Relaxed point defects in ZrHf2N4 (Fd-3m)

Each is one defect in a periodic cell, named by the atoms that it adds and removes. Nearby atoms may have rearranged, and its site needn't be the most stable one. Unless it was free, the lattice is the bulk crystal's, which may come from another functional.

One interstitial N atom (Hf24N49Zr12, charge +2, atomic moments summing to 0.7 μB), loosely relaxed in r2SCAN:
85
Lattice="-9.0727 -4.5363 4.5363 -4.5363 4.5363 9.0727 -4.5363 9.0727 -4.5363" pbc="T T T"
Hf -4.518 6.796 -2.212
Hf -6.818 9.06 -2.212
N -6.735 6.865 -2.149
N -11.221 4.398 -0.129
N -4.59 6.893 -0.051
N -6.693 9 -0.055
Hf -2.303 2.31 -0.011
Hf -9.084 4.583 0.04
Hf -6.762 6.808 -0.01
N -4.45 2.177 0.109
N -6.865 4.632 0.118
N -8.974 6.756 0.148
Zr -13.131 5.027 0.473
Zr -7.914 1.132 1.132
Zr -7.913 10.217 1.135
N -11.919 6.326 1.675
N -4.454 0.07 2.202
N -11.41 2.194 2.196
N -2.358 2.188 2.204
N -8.979 4.699 2.225
N -6.811 6.747 2.222
N -9.143 -0.067 2.337
Hf -11.331 0.021 2.274
Hf -4.509 2.245 2.294
N -6.725 2.36 2.344
Hf -6.772 4.518 2.264
Hf -8.853 6.872 2.316
N -13.734 4.398 2.382
N -4.61 4.454 2.396
N -11.191 6.892 2.409
N -9.152 9.041 2.376
Zr -5.675 -1.155 3.435
Zr -10.213 3.444 3.393
Zr -5.612 7.973 3.436
N -9.216 -2.153 4.39
N -11.269 -0.068 4.463
Hf -9.071 -0.026 4.535
Hf -6.842 2.271 4.473
N -4.626 2.356 4.491
N -6.702 4.45 4.496
Hf -4.53 4.513 4.532
Hf -13.568 4.581 4.518
N -9.142 6.963 4.462
N -11.23 9.039 4.452
N -6.886 0.068 4.642
N -9.012 2.202 4.593
N -11.383 4.698 4.626
N -13.457 6.754 4.628
Hf -9.053 9.123 4.552
N -6.881 9.169 4.617
N -8.968 11.452 4.639
Hf -11.289 6.872 4.75
Zr -12.472 1.131 5.693
Zr -7.938 5.687 5.667
Zr -12.473 10.213 5.692
N -8.962 0.067 6.719
N -6.949 2.155 6.655
N -13.487 4.63 6.739
N -8.988 9.17 6.724
Hf -6.791 0.153 6.813
Hf -9.132 2.27 6.763
Hf -11.341 4.519 6.834
N -11.381 6.747 6.793
Hf -13.611 6.806 6.84
Hf -15.821 9.063 6.786
N -11.261 2.36 6.882
N -9.109 4.449 6.903
N -4.42 4.639 6.906
N -15.751 6.868 6.873
N -6.742 6.901 6.865
N -13.663 8.999 6.915
Zr -5.765 3.326 7.841
Zr -10.171 -1.155 7.928
Zr -10.169 7.973 7.993
N -9.115 2.356 8.979
N -11.211 4.453 8.997
N -13.657 6.894 9.013
N -11.403 0.069 9.15
Hf -11.313 2.244 9.099
Hf -9.075 4.513 9.074
Hf -15.82 6.794 9.089
N -13.498 2.177 9.156
N -6.7 4.638 9.187
N -11.402 2.19 11.25
Hf -13.616 2.31 11.303

One interstitial Hf atom (Hf25N48Zr12, charge +4), loosely relaxed in r2SCAN:
85
Lattice="-9.0727 -4.5363 4.5363 -4.5363 4.5363 9.0727 -4.5363 9.0727 -4.5363" pbc="T T T"
Hf -4.549 6.805 -2.293
N -6.748 6.91 -2.23
N -11.269 4.448 -0.068
Hf -6.837 6.831 -0.125
N -4.622 6.893 -0.134
N -6.72 9.009 -0.071
N -4.469 2.213 -0.003
Hf -2.304 2.284 -0.023
Hf -9.09 4.554 0.012
N -6.896 4.681 0.051
N -9.012 6.746 0.076
Zr -7.965 1.142 1.094
Zr -12.501 5.659 1.115
Zr -6.924 9.375 1.942
N -2.414 2.207 2.15
N -4.497 0.117 2.171
N -11.427 2.171 2.171
Hf -4.601 2.333 2.177
N -6.8 2.459 2.225
N -8.972 4.651 2.192
Hf -6.743 4.743 2.154
N -6.864 6.9 2.164
Hf -2.325 0.065 2.251
N -13.717 4.465 2.321
N -4.616 4.57 2.298
Hf -9.139 6.784 2.272
N -9.116 -0.099 2.358
N -11.293 6.859 2.364
N -8.994 8.922 2.425
Hf -11.688 8.895 2.455
Zr -10.276 3.459 3.342
Zr -5.659 -1.163 3.354
Zr -5.521 7.727 3.613
N -4.83 2.526 4.223
Hf -7.108 2.584 4.242
N -11.231 -0.076 4.393
Hf -13.583 4.534 4.439
N -6.767 4.614 4.399
N -9.139 -2.148 4.475
Hf -9.146 0.01 4.488
Hf -4.519 4.527 4.537
N -9.184 6.882 4.467
N -11.285 8.979 4.487
N -6.846 9.138 4.484
N -9.105 2.212 4.591
N -11.455 4.597 4.648
N -13.506 6.724 4.616
Hf -11.322 6.724 4.625
Hf -9.119 9.066 4.565
N -8.993 11.249 4.608
N -6.695 0.175 4.72
Zr -12.458 1.161 5.596
Hf -5.133 1.201 5.606
Zr -7.996 5.705 5.701
Zr -12.503 10.21 5.678
N -6.678 2.097 6.634
N -9.119 0.068 6.735
N -13.721 4.586 6.742
N -4.467 4.559 6.747
N -8.965 9.141 6.705
Hf -9.189 2.3 6.787
N -11.425 6.687 6.752
Hf -13.574 6.892 6.813
N -6.688 6.888 6.843
Hf -15.902 9.01 6.816
Hf -6.796 9.051 6.759
N -11.279 2.348 6.899
N -9.196 4.419 6.877
Hf -11.409 4.499 6.868
N -15.76 6.837 6.903
N -13.702 8.997 6.893
Zr -10.225 7.98 7.92
Zr -10.306 -1.211 7.993
Zr -5.675 3.437 8.014
N -9.11 2.351 8.946
N -11.286 4.425 8.994
N -13.685 6.919 8.991
Hf -11.284 2.219 9.146
Hf -9.093 4.547 9.05
Hf -15.865 6.841 9.109
N -11.435 0.049 9.184
N -6.92 4.657 9.158
N -13.397 2.107 9.28
N -11.392 2.134 11.283
Hf -13.58 2.222 11.408

One interstitial Zr atom (Hf24N48Zr13, charge +4), loosely relaxed in r2SCAN:
85
Lattice="-9.0727 -4.5363 4.5363 -4.5363 4.5363 9.0727 -4.5363 9.0727 -4.5363" pbc="T T T"
Hf -4.553 6.807 -2.293
N -6.751 6.909 -2.227
N -11.272 4.449 -0.069
Hf -6.842 6.829 -0.12
N -4.629 6.896 -0.137
N -6.73 9.012 -0.061
N -4.467 2.213 -0.01
Hf -2.301 2.283 -0.024
Hf -9.093 4.556 0.012
N -6.9 4.681 0.052
N -9.018 6.75 0.079
Zr -7.966 1.142 1.092
Zr -12.5 5.66 1.118
Zr -6.913 9.364 1.958
N -2.414 2.208 2.149
N -4.498 0.12 2.175
N -11.428 2.173 2.174
Hf -4.606 2.341 2.16
N -6.802 2.456 2.225
N -8.974 4.647 2.192
Hf -6.749 4.739 2.157
N -6.862 6.895 2.169
Hf -2.327 0.067 2.254
N -13.718 4.467 2.323
N -4.617 4.577 2.289
Hf -9.142 6.782 2.278
N -9.115 -0.1 2.357
N -11.293 6.865 2.364
Hf -11.673 8.912 2.446
N -8.983 8.904 2.448
Zr -10.277 3.459 3.345
Zr -5.665 -1.165 3.35
Zr -5.52 7.723 3.621
N -4.823 2.545 4.2
Hf -7.102 2.576 4.251
N -11.229 -0.076 4.396
Hf -13.585 4.536 4.439
N -6.769 4.612 4.401
N -9.137 -2.151 4.475
Hf -9.142 0.007 4.487
Hf -4.522 4.54 4.529
N -9.187 6.876 4.475
N -11.285 8.981 4.486
N -6.844 9.138 4.491
N -9.103 2.212 4.591
N -11.459 4.599 4.648
N -13.509 6.722 4.618
Hf -11.326 6.729 4.621
Hf -9.121 9.062 4.573
N -8.996 11.247 4.607
N -6.7 0.177 4.71
Zr -12.46 1.166 5.59
Zr -5.076 1.203 5.584
Zr -7.996 5.702 5.706
Zr -12.504 10.208 5.677
N -6.674 2.098 6.624
N -9.11 0.069 6.733
N -13.721 4.583 6.746
N -4.468 4.555 6.741
N -8.965 9.142 6.712
Hf -9.19 2.297 6.786
N -11.429 6.687 6.751
Hf -13.574 6.892 6.815
N -6.688 6.888 6.844
Hf -15.905 9.007 6.813
Hf -6.795 9.052 6.761
N -11.279 2.348 6.898
N -9.198 4.417 6.878
Hf -11.413 4.501 6.866
N -15.765 6.833 6.904
N -13.705 8.996 6.893
Zr -10.23 7.98 7.919
Zr -10.3 -1.208 7.989
Zr -5.679 3.434 8.011
N -9.111 2.351 8.946
N -11.286 4.424 8.994
Hf -9.092 4.544 9.049
N -13.688 6.921 8.992
Hf -11.282 2.218 9.145
Hf -15.868 6.842 9.113
N -11.435 0.047 9.18
N -6.921 4.655 9.161
N -13.393 2.11 9.282
N -11.394 2.13 11.281
Hf -13.582 2.221 11.409

N in place of one Hf atom (Hf23N49Zr12, charge +1), loosely relaxed in r2SCAN:
84
Lattice="-9.0727 -4.5363 4.5363 -4.5363 4.5363 9.0727 -4.5363 9.0727 -4.5363" pbc="T T T"
Hf -4.562 6.874 -2.452
N -6.75 6.879 -2.199
N -11.222 4.466 -0.087
N -4.602 6.846 -0.128
N -6.675 8.975 -0.093
Hf -2.286 2.29 -0.001
Hf -6.791 6.751 -0.044
N -4.472 2.195 0.084
Hf -9.112 4.497 0.054
N -6.876 4.616 0.114
N -8.964 6.713 0.078
Zr -7.965 1.102 1.129
Zr -12.472 5.641 1.107
Zr -7.913 10.242 1.063
N -9.159 8.997 2.038
N -11.499 2.11 2.146
N -4.449 0.101 2.209
N -2.359 2.209 2.2
N -6.912 6.729 2.207
Hf -9.031 6.953 2.162
Hf -2.278 0.056 2.278
Hf -4.572 2.304 2.281
N -6.759 2.352 2.346
Hf -6.838 4.586 2.299
N -9.019 4.665 2.252
N -11.249 6.896 2.339
N -9.164 -0.082 2.397
N -13.682 4.45 2.361
N -4.634 4.484 2.357
Zr -5.647 -1.099 3.442
Zr -10.227 3.344 3.352
Zr -5.6 7.93 3.38
N -11.302 -0.077 4.415
N -4.646 2.387 4.433
Hf -11.447 6.678 4.42
N -9.162 -2.183 4.48
Hf -6.836 2.307 4.519
Hf -13.636 4.439 4.54
N -6.738 4.494 4.497
Hf -4.518 4.562 4.541
Hf -9.111 0.01 4.562
N -6.93 0.106 4.613
N -9.02 2.199 4.632
N -11.364 4.611 4.586
N -13.496 6.753 4.598
N -6.595 9.17 4.604
N -8.975 11.524 4.586
N -9.223 7.287 4.67
N -10.872 8.913 4.677
N -9.727 8.42 5.22
Zr -12.468 1.124 5.665
Zr -7.932 5.705 5.711
Zr -12.449 10.213 5.706
N -9.212 8.935 6.386
Hf -6.674 0.046 6.7
N -6.877 2.167 6.74
N -13.476 4.618 6.689
N -4.412 4.653 6.715
N -11.41 6.701 6.704
N -8.937 0.085 6.778
Hf -9.043 2.254 6.834
Hf -11.31 4.524 6.812
Hf -13.584 6.787 6.826
N -15.762 6.902 6.849
Hf -15.838 9.07 6.811
N -11.242 2.345 6.891
N -9.107 4.473 6.897
N -6.719 6.852 6.88
N -13.644 9.007 6.895
Zr -10.203 -1.11 7.932
Zr -5.68 3.479 7.91
Zr -10.301 7.861 8.005
N -9.109 2.343 9.021
N -11.241 4.468 8.983
Hf -15.972 6.706 8.974
N -13.639 6.909 8.991
Hf -11.325 2.271 9.084
Hf -9.056 4.54 9.096
N -11.404 0.093 9.156
N -13.479 2.199 9.18
N -6.894 4.653 9.18
Hf -15.798 4.498 11.183
N -11.383 2.224 11.285
Hf -13.546 2.254 11.372

N in place of one Hf atom (Hf23N49Zr12, charge -1), loosely relaxed in r2SCAN:
84
Lattice="-9.0727 -4.5363 4.5363 -4.5363 4.5363 9.0727 -4.5363 9.0727 -4.5363" pbc="T T T"
Hf -4.515 7.03 -2.387
N -6.672 6.864 -2.215
N -11.256 4.493 -0.077
N -4.603 6.844 -0.139
N -6.717 8.962 -0.098
Hf -2.296 2.306 -0.017
Hf -6.786 6.781 -0.029
N -4.479 2.181 0.097
Hf -9.139 4.547 0.066
N -6.896 4.607 0.103
N -8.971 6.704 0.059
Zr -7.967 1.126 1.121
Zr -12.434 5.707 1.144
Zr -7.926 10.206 1.095
N -9.165 8.983 2.115
N -4.455 0.071 2.206
N -11.458 2.146 2.166
N -2.359 2.198 2.2
N -9 4.582 2.196
N -6.863 6.71 2.18
Hf -2.313 0.045 2.285
N -6.733 2.33 2.33
Hf -4.56 2.286 2.29
Hf -6.842 4.547 2.301
N -4.621 4.454 2.345
Hf -9.002 6.921 2.347
N -9.117 -0.089 2.402
N -13.68 4.517 2.362
N -11.233 6.916 2.375
Hf -11.217 9.13 2.365
Zr -10.222 3.396 3.403
Zr -5.613 7.919 3.389
Zr -5.662 -1.124 3.464
N -11.3 -0.072 4.413
N -4.63 2.352 4.439
N -9.174 -2.2 4.479
Hf -6.816 2.246 4.545
N -6.707 4.429 4.452
Hf -4.528 4.535 4.532
N -9.174 6.654 4.455
Hf -11.266 6.838 4.541
N -11.425 8.966 4.507
Hf -9.05 -0.023 4.617
N -6.926 0.083 4.626
N -9.007 2.185 4.63
Hf -13.601 4.561 4.567
N -11.442 4.576 4.621
N -13.542 6.694 4.625
N -6.584 9.183 4.627
N -8.956 11.527 4.616
N -9.323 8.981 5.303
Zr -12.478 1.132 5.646
Zr -7.927 5.618 5.678
Zr -12.522 10.227 5.698
N -9.207 9.005 6.461
N -9.019 0.085 6.745
N -6.892 2.204 6.729
N -13.506 4.619 6.711
N -4.457 4.641 6.714
Hf -9.073 2.25 6.823
Hf -11.333 4.508 6.787
N -11.415 6.715 6.753
Hf -13.601 6.824 6.82
Hf -15.855 9.062 6.821
N -11.276 2.343 6.897
N -9.16 4.434 6.911
N -15.79 6.893 6.867
N -6.759 6.927 6.878
N -13.713 8.982 6.895
Zr -5.686 3.458 7.941
Zr -10.188 -1.138 7.963
Zr -10.347 7.825 8.084
N -9.173 2.361 8.997
N -11.271 4.464 8.993
Hf -15.954 6.702 8.99
N -13.649 6.91 8.982
Hf -11.348 2.267 9.082
Hf -9.079 4.518 9.08
N -11.417 0.083 9.162
N -13.507 2.174 9.187
N -6.918 4.652 9.167
Hf -15.665 4.545 11.234
N -11.417 2.206 11.284
Hf -13.57 2.228 11.374

N in place of one Hf atom (Hf23N49Zr12, charge -3), loosely relaxed in r2SCAN:
84
Lattice="-9.0727 -4.5363 4.5363 -4.5363 4.5363 9.0727 -4.5363 9.0727 -4.5363" pbc="T T T"
Hf -4.509 6.931 -2.395
N -6.671 6.887 -2.221
N -4.394 4.676 -1.794
N -11.251 4.502 -0.108
N -4.61 6.901 -0.104
N -6.722 8.98 -0.126
Hf -2.277 2.304 -0.025
Hf -9.121 4.551 0.023
N -8.978 6.712 0.036
Hf -6.781 6.803 -0.033
N -4.441 2.149 0.087
N -6.921 4.644 0.088
Zr -7.988 1.12 1.101
Zr -12.433 5.685 1.135
Zr -7.935 10.196 1.074
N -11.396 2.207 2.147
N -9.176 8.98 2.083
N -4.444 0.068 2.183
N -2.336 2.205 2.188
N -8.99 4.597 2.152
N -6.875 6.719 2.169
Hf -2.281 0.02 2.264
N -6.726 2.335 2.288
Hf -4.543 2.277 2.26
N -13.671 4.488 2.344
N -4.619 4.455 2.316
Hf -6.841 4.553 2.262
Hf -9.034 6.911 2.331
Hf -11.247 9.113 2.347
N -9.136 -0.084 2.37
N -11.243 6.908 2.362
Zr -5.658 -1.12 3.439
Zr -10.207 3.441 3.389
Zr -5.639 7.931 3.38
N -11.233 -0.078 4.433
N -4.628 2.358 4.414
N -6.705 4.435 4.431
N -9.162 6.592 4.412
N -11.573 8.98 4.409
N -9.145 -2.203 4.455
Hf -6.811 2.248 4.525
Hf -4.527 4.538 4.506
Hf -13.575 4.567 4.51
Hf -9.052 -0.011 4.567
N -6.913 0.095 4.586
N -8.994 2.204 4.601
N -11.443 4.593 4.609
N -13.559 6.698 4.61
Hf -11.22 6.925 4.613
N -6.613 9.191 4.626
N -8.953 11.519 4.619
Zr -12.483 1.124 5.604
Zr -7.931 5.628 5.665
Zr -12.514 10.213 5.676
N -9.485 8.688 6.231
N -9.011 0.097 6.685
N -6.889 2.211 6.7
N -13.538 4.602 6.693
N -4.462 4.64 6.688
N -11.498 6.636 6.726
Hf -9.076 2.251 6.792
Hf -11.359 4.52 6.757
Hf -13.612 6.796 6.785
Hf -15.859 9.061 6.802
N -11.283 2.318 6.871
N -9.169 4.435 6.888
N -15.821 6.894 6.86
N -6.727 6.924 6.868
N -13.717 8.979 6.868
Zr -10.155 -1.115 7.943
Zr -5.668 3.44 7.93
Zr -10.349 7.823 8.069
N -9.176 2.355 8.974
N -11.272 4.461 8.983
Hf -15.955 6.716 8.988
N -13.656 6.912 8.958
N -11.417 0.078 9.139
Hf -11.343 2.271 9.057
Hf -9.077 4.524 9.057
N -6.902 4.64 9.142
N -13.51 2.176 9.157
Hf -15.744 4.558 11.225
Hf -13.584 2.242 11.346
N -11.412 2.209 11.256

N in place of one Hf atom (Hf23N49Zr12, charge -5), loosely relaxed in r2SCAN:
84
Lattice="-9.0727 -4.5363 4.5363 -4.5363 4.5363 9.0727 -4.5363 9.0727 -4.5363" pbc="T T T"
Hf -4.561 6.688 -2.359
N -6.687 6.9 -2.179
Hf -6.727 9.075 -2.247
N -11.204 4.493 -0.078
N -6.694 8.948 -0.102
Hf -2.208 2.305 0.02
Hf -6.777 6.798 -0.008
N -4.594 6.87 -0.035
N -4.405 2.195 0.108
Hf -9.076 4.531 0.051
N -6.853 4.613 0.109
N -8.945 6.692 0.057
Zr -7.939 1.132 1.131
Zr -12.435 5.648 1.145
Zr -7.884 10.197 1.084
N -9.143 8.979 2.035
N -4.408 0.096 2.206
N -11.396 2.175 2.182
N -2.27 2.23 2.227
N -8.942 4.585 2.173
N -6.855 6.717 2.2
N -9.095 -0.096 2.337
N -6.675 2.341 2.339
Hf -4.464 2.287 2.272
Hf -6.79 4.546 2.27
N -4.569 4.473 2.344
N -11.233 6.886 2.344
N -13.646 4.473 2.38
Hf -9.01 6.924 2.376
Hf -11.277 9.122 2.363
Zr -10.197 3.438 3.374
Zr -5.605 7.932 3.408
Zr -5.607 -1.108 3.471
N -12.355 8.752 4.161
N -11.197 -0.098 4.431
N -4.581 2.371 4.44
N -9.154 6.59 4.43
N -9.1 -2.192 4.452
Hf -9.035 0.033 4.501
Hf -6.751 2.258 4.525
N -6.647 4.441 4.452
Hf -13.531 4.497 4.515
Hf -4.475 4.543 4.533
N -6.868 0.109 4.606
N -8.955 2.243 4.577
N -11.401 4.593 4.637
Hf -11.296 6.921 4.578
N -10.949 9.082 4.579
N -6.611 9.167 4.633
N -13.615 6.581 4.698
N -8.922 11.544 4.653
Zr -12.424 1.109 5.621
Zr -7.914 5.63 5.654
Zr -12.512 10.188 5.674
N -9.089 0.17 6.57
N -6.879 2.203 6.731
N -4.408 4.633 6.708
N -11.414 6.733 6.73
Hf -6.871 9.021 6.714
Hf -9.06 2.261 6.772
N -13.468 4.599 6.754
Hf -11.299 4.555 6.786
Hf -13.604 6.766 6.823
Hf -15.833 9.07 6.843
N -11.254 2.356 6.889
N -9.132 4.465 6.911
N -15.781 6.901 6.903
N -6.673 6.866 6.889
N -13.674 8.973 6.911
N -8.925 9.168 6.999
Zr -5.629 3.435 7.949
Zr -10.007 -1.073 8
Zr -10.185 7.948 7.969
N -9.132 2.392 8.987
N -11.222 4.472 9.002
Hf -15.935 6.702 9.046
N -13.64 6.898 9.002
Hf -11.29 2.284 9.079
Hf -9.028 4.55 9.084
N -11.345 0.08 9.153
N -13.459 2.175 9.165
N -6.854 4.642 9.167
N -11.349 2.213 11.275
Hf -13.564 2.293 11.339

N in place of one Hf atom (Hf23N49Zr12, charge -2, atomic moments summing to 0.7 μB), loosely relaxed in r2SCAN:
84
Lattice="-9.0727 -4.5363 4.5363 -4.5363 4.5363 9.0727 -4.5363 9.0727 -4.5363" pbc="T T T"
Hf -4.505 6.981 -2.404
N -6.649 6.903 -2.238
N -4.592 6.879 -0.166
N -11.239 4.486 -0.121
N -6.705 8.995 -0.132
Hf -2.316 2.302 -0.034
Hf -9.119 4.597 0.031
N -8.966 6.728 0.019
Hf -6.778 6.802 -0.049
N -4.44 2.108 0.113
N -6.933 4.682 0.115
Zr -12.421 5.705 1.118
Zr -7.916 10.222 1.059
Zr -8.051 1.019 1.165
N -11.384 2.208 2.12
N -6.711 2.36 2.107
N -9.16 9.01 2.068
N -4.431 0.062 2.188
N -2.338 2.209 2.177
N -9 4.618 2.162
N -6.872 6.743 2.156
Hf -2.281 0.027 2.263
Hf -4.527 2.276 2.262
N -13.665 4.509 2.318
N -4.622 4.463 2.331
Hf -6.843 4.592 2.287
N -11.229 6.928 2.327
Hf -9.024 6.943 2.343
N -9.176 -0.146 2.423
Hf -11.236 9.116 2.359
Zr -5.656 -1.118 3.421
Zr -10.196 3.425 3.375
Zr -5.602 7.934 3.354
N -11.282 -0.075 4.407
N -4.634 2.369 4.405
N -6.716 4.446 4.427
N -9.152 6.678 4.421
N -11.494 8.989 4.417
N -9.156 -2.214 4.458
N -6.92 0.113 4.546
Hf -6.819 2.251 4.54
Hf -4.538 4.541 4.501
Hf -13.575 4.57 4.5
Hf -9.064 -0.034 4.586
N -8.982 2.184 4.579
N -11.43 4.596 4.577
N -13.548 6.708 4.582
Hf -11.23 6.914 4.565
N -6.485 9.247 4.618
N -8.94 11.501 4.582
Zr -12.502 1.118 5.597
Zr -7.951 5.65 5.666
Zr -12.486 10.211 5.677
N -9.013 9.182 6.553
N -9.013 0.093 6.697
N -6.891 2.206 6.66
Hf -11.337 4.506 6.713
N -13.516 4.607 6.658
N -4.458 4.63 6.685
N -11.455 6.663 6.67
Hf -13.606 6.808 6.746
Hf -9.093 2.248 6.791
Hf -15.844 9.08 6.782
N -11.283 2.331 6.861
N -9.161 4.417 6.874
N -15.784 6.912 6.855
N -6.739 6.929 6.858
N -13.719 8.991 6.85
N -9.529 8.624 7.449
Zr -10.174 -1.115 7.93
Zr -5.676 3.44 7.903
Zr -10.882 7.33 8.565
N -11.25 4.581 8.949
N -13.367 6.953 8.906
N -9.173 2.343 8.966
Hf -15.992 6.751 8.979
N -11.421 0.109 9.125
Hf -11.351 2.258 9.055
Hf -9.038 4.498 9.052
N -6.888 4.636 9.129
N -13.495 2.199 9.158
N -11.421 2.229 11.239
Hf -15.734 4.552 11.216
Hf -13.598 2.218 11.359

N in place of one Hf atom (Hf23N49Zr12, charge -4, atomic moments summing to 0.7 μB), loosely relaxed in r2SCAN:
84
Lattice="-9.0727 -4.5363 4.5363 -4.5363 4.5363 9.0727 -4.5363 9.0727 -4.5363" pbc="T T T"
Hf -4.542 6.783 -2.341
N -6.714 6.888 -2.2
N -4.183 4.781 -1.285
N -11.249 4.489 -0.12
N -6.749 9.004 -0.134
Hf -2.259 2.284 -0.015
Hf -9.129 4.546 0.021
N -9 6.712 0.044
Hf -6.824 6.836 -0.011
N -4.682 6.995 -0.046
N -4.444 2.128 0.081
N -6.923 4.647 0.082
Zr -8.003 1.104 1.089
Zr -12.444 5.644 1.135
Zr -7.944 10.209 1.073
N -9.167 8.982 2.089
Hf -2.262 -0.007 2.237
N -4.46 0.06 2.165
N -11.418 2.19 2.165
Hf -4.545 2.247 2.236
N -2.349 2.189 2.183
Hf -6.848 4.546 2.246
N -9.001 4.589 2.15
N -6.893 6.718 2.178
N -6.739 2.33 2.274
N -13.702 4.47 2.335
N -4.623 4.453 2.281
N -11.252 6.899 2.341
Hf -9.043 6.911 2.339
N -9.155 -0.102 2.357
Hf -11.245 9.124 2.353
Zr -5.665 -1.134 3.415
Zr -10.213 3.428 3.384
Zr -5.631 7.943 3.364
N -9.119 -2.242 4.432
N -4.63 2.362 4.398
N -6.71 4.439 4.417
N -9.18 6.62 4.413
N -11.524 8.977 4.406
N -11.122 -0.147 4.522
Hf -9.031 -0.051 4.541
Hf -6.809 2.244 4.508
Hf -4.534 4.527 4.482
Hf -13.597 4.574 4.48
N -6.881 0.095 4.566
N -8.987 2.191 4.578
N -11.455 4.595 4.588
N -13.573 6.728 4.604
Hf -11.246 6.916 4.571
N -6.591 9.18 4.632
N -8.958 11.551 4.63
Zr -12.536 1.07 5.484
Zr -7.947 5.634 5.647
Zr -12.5 10.201 5.661
N -9.291 9.065 6.537
N -8.974 0.09 6.68
N -6.89 2.206 6.683
Hf -11.363 4.519 6.739
N -13.521 4.641 6.697
N -4.459 4.633 6.662
N -11.45 6.685 6.703
Hf -9.098 2.23 6.756
N -11.306 2.296 6.817
Hf -13.605 6.807 6.785
Hf -15.866 9.062 6.79
N -9.173 4.425 6.868
N -15.817 6.893 6.866
N -6.743 6.903 6.871
N -13.716 8.992 6.864
Zr -10.165 -1.113 7.908
Zr -5.662 3.439 7.918
Zr -10.296 7.886 8.05
Hf -11.351 2.252 9.015
N -9.184 2.337 8.953
N -11.28 4.444 8.96
Hf -9.081 4.51 9.041
Hf -15.977 6.705 8.999
N -13.656 6.915 8.957
N -11.423 0.066 9.121
N -13.519 2.17 9.133
N -6.904 4.617 9.131
N -11.422 2.2 11.225
Hf -13.593 2.248 11.308
Hf -15.839 4.53 11.26

N in place of one Hf atom (Hf23N49Zr12, charge +2, atomic moments summing to 0.7 μB), loosely relaxed in r2SCAN:
84
Lattice="-9.0727 -4.5363 4.5363 -4.5363 4.5363 9.0727 -4.5363 9.0727 -4.5363" pbc="T T T"
Hf -4.576 6.872 -2.424
N -6.758 6.876 -2.195
N -11.228 4.477 -0.086
N -4.604 6.84 -0.131
N -6.676 8.971 -0.093
Hf -2.279 2.276 0.004
Hf -6.788 6.749 -0.047
N -4.471 2.191 0.082
Hf -9.107 4.499 0.053
N -6.884 4.606 0.11
N -8.967 6.701 0.086
Zr -7.945 1.11 1.139
Zr -12.469 5.661 1.115
Zr -7.908 10.248 1.065
N -9.148 8.994 2.049
N -4.454 0.098 2.207
N -11.511 2.124 2.151
N -2.357 2.205 2.194
N -6.898 6.731 2.208
Hf -9.029 6.942 2.171
Hf -2.286 0.048 2.283
Hf -4.564 2.301 2.277
N -13.686 4.446 2.347
Hf -6.836 4.57 2.298
N -9.014 4.659 2.252
N -11.238 6.907 2.348
N -9.204 -0.068 2.363
N -6.754 2.356 2.353
N -4.633 4.484 2.354
Zr -5.572 7.889 3.34
Zr -5.647 -1.111 3.433
Zr -10.222 3.345 3.357
N -11.304 -0.08 4.411
N -4.646 2.384 4.431
Hf -11.439 6.683 4.428
N -9.16 -2.184 4.468
Hf -6.833 2.309 4.52
Hf -13.634 4.446 4.533
N -6.736 4.491 4.496
Hf -4.516 4.553 4.539
Hf -9.091 0.003 4.57
N -6.924 0.1 4.61
N -9.017 2.188 4.628
N -11.362 4.617 4.586
N -13.493 6.748 4.601
N -6.593 9.191 4.596
N -8.987 11.495 4.588
N -9.203 7.31 4.673
N -10.843 8.922 4.687
N -9.71 8.432 5.22
Zr -12.466 1.125 5.666
Zr -7.93 5.705 5.708
Zr -12.448 10.207 5.705
N -9.191 8.948 6.377
Hf -6.666 0.046 6.702
N -6.875 2.166 6.742
N -13.48 4.607 6.68
N -4.418 4.656 6.713
N -11.416 6.705 6.714
N -8.947 0.079 6.763
Hf -9.043 2.251 6.83
Hf -11.301 4.526 6.811
Hf -13.595 6.781 6.827
Hf -15.838 9.086 6.793
N -11.243 2.347 6.888
N -9.107 4.469 6.892
N -15.77 6.912 6.86
N -6.728 6.869 6.878
N -13.645 8.998 6.901
Zr -10.202 -1.117 7.929
Zr -5.688 3.475 7.905
Zr -10.289 7.864 8
N -9.11 2.335 9.019
N -11.245 4.465 8.982
Hf -16.005 6.785 8.987
N -13.669 6.871 9.007
Hf -11.319 2.272 9.075
Hf -9.06 4.537 9.093
N -11.402 0.091 9.151
N -13.481 2.196 9.167
N -6.896 4.649 9.178
N -11.396 2.228 11.28
Hf -15.828 4.522 11.28
Hf -13.563 2.255 11.357
